Relaxed structures: AlAs0.375P0.375Sb0.25/GaP0.25Sb0.75 on InP(001)

Each layer is strained to the substrate's lattice, and an alloy is one quasirandom cell.

Bulk AlAs0.375P0.375Sb0.25, strained in its (001) plane (16 Al, 6 As, 6 P and 4 Sb atoms), relaxed in r2SCAN+rVV10:
32
Lattice="8.3226 0 0 0 8.3226 0 0 0 11.0548" pbc="T T T"
Al 8.318 0.135 0.745
Al 4.168 0.11 0.778
Al 8.29 4.043 0.829
Al 4.197 4.066 0.861
As 2.057 0.059 2.138
As 6.268 0.054 2.147
As 2.058 4.108 2.139
P 6.27 4.104 2.155
Al 1.941 6.221 3.408
Al 6.386 6.19 3.405
Al 6.258 2.128 3.548
Al 2.068 2.11 3.558
P 0.012 2.11 4.821
P 4.15 2.131 4.805
P 0.013 6.202 4.825
Sb 4.156 6.217 4.825
Al 0.082 0.02 6.035
Al 4.061 0.176 6.142
Al 0.013 4.12 6.179
Al 4.154 4.008 6.285
Sb 6.26 0.041 7.548
As 2.047 0.06 7.543
P 2.061 4.098 7.526
P 6.264 4.074 7.512
Al 6.24 6.06 8.825
Al 2.082 6.178 8.764
Al 2.057 2.148 8.966
Al 6.261 2.218 9.035
As 0.009 2.13 10.374
As 4.153 2.128 10.384
Sb 0.01 6.212 10.382
Sb 4.151 6.21 10.387

A superlattice of the two layers (24 Al, 9 As, 24 Ga, 16 P and 23 Sb atoms), relaxed in r2SCAN:
96
Lattice="8.3226 0 0 0 8.3226 0 0 0 34.5454" pbc="T T T"
Al 8.306 4.003 0.61
Al 0.002 0.153 0.658
Al 4.196 4.179 0.801
Al 4.167 8.302 0.862
As 2.023 4.127 2.03
P 6.313 4.124 2.031
As 2.017 0.033 2.122
As 6.313 0.03 2.123
Al 1.899 6.198 3.373
Al 6.432 6.168 3.358
Al 2.063 2.126 3.48
Al 6.268 2.146 3.463
P 4.153 2.14 4.729
Sb 4.16 6.202 4.74
P 0.012 2.123 4.763
P 0.011 6.189 4.823
Al 0.081 0.031 5.996
Al 4.065 0.172 6.067
Al 4.155 4.007 6.229
Al 0.012 4.11 6.151
Sb 6.253 0.043 7.506
As 2.057 0.061 7.496
P 2.067 4.094 7.485
P 6.259 4.069 7.473
Al 2.083 6.173 8.728
Al 6.238 6.055 8.788
Al 2.061 2.151 8.933
Al 6.258 2.221 9.003
As 0.009 2.143 10.351
As 4.152 2.14 10.354
Sb 0.009 6.198 10.354
Sb 4.151 6.198 10.356
Al 4.167 0.113 11.779
Al 8.316 0.132 11.758
Al 8.29 4.045 11.897
Al 4.196 4.063 11.914
As 2.065 0.061 13.134
As 6.257 0.057 13.147
As 2.067 4.104 13.223
P 6.259 4.102 13.24
Al 6.367 6.233 14.449
Al 1.962 6.26 14.442
Al 2.071 2.064 14.607
Al 6.248 2.082 14.604
P 0.017 6.276 15.811
P 4.14 2.044 15.88
P 0.012 2.059 15.861
Sb 4.151 6.264 15.92
Ga 0.011 4.178 17.067
Ga 0.095 0.006 17.202
Ga 4.153 3.981 17.258
Ga 4.028 0.166 17.375
P 2.009 0.064 18.704
Sb 2.019 4.146 18.729
Sb 6.305 4.113 18.725
Sb 6.281 0.043 18.751
Ga 2.066 6.416 20.092
Ga 1.907 1.961 20.213
Ga 6.237 6.236 20.23
Ga 6.444 2.079 20.364
P 0.045 2.051 21.747
Sb 4.145 2.065 21.661
Sb 4.121 6.273 21.748
Sb 0.026 6.264 21.751
Ga 0.005 0.163 23.198
Ga 0.036 3.991 23.162
Ga 4.163 0.056 23.298
Ga 4.138 4.119 23.261
Sb 2.06 0.082 24.818
Sb 6.268 0.08 24.814
Sb 2.062 4.074 24.819
Sb 6.267 4.085 24.807
Ga 2.061 6.239 26.239
Ga 6.263 6.261 26.275
Ga 2.08 2.076 26.525
Ga 6.239 2.056 26.541
P 0.025 2.055 27.832
P 4.132 2.052 27.834
Sb 0.024 6.267 27.832
Sb 4.137 6.263 27.823
Ga 0.006 4.007 29.179
Ga 4.155 3.988 29.203
Ga 0.128 0.156 29.301
Ga 4.017 0.171 29.324
Sb 6.251 0.086 30.747
P 2.053 0.109 30.756
Sb 2.065 4.114 30.757
Sb 6.259 4.072 30.758
Ga 2.071 6.412 32.084
Ga 6.241 6.251 32.189
Ga 1.969 1.974 32.304
Ga 6.373 2.064 32.431
Sb 0.019 6.267 33.72
Sb 4.138 6.273 33.731
P 0.029 2.052 33.761
Sb 4.147 2.051 33.824
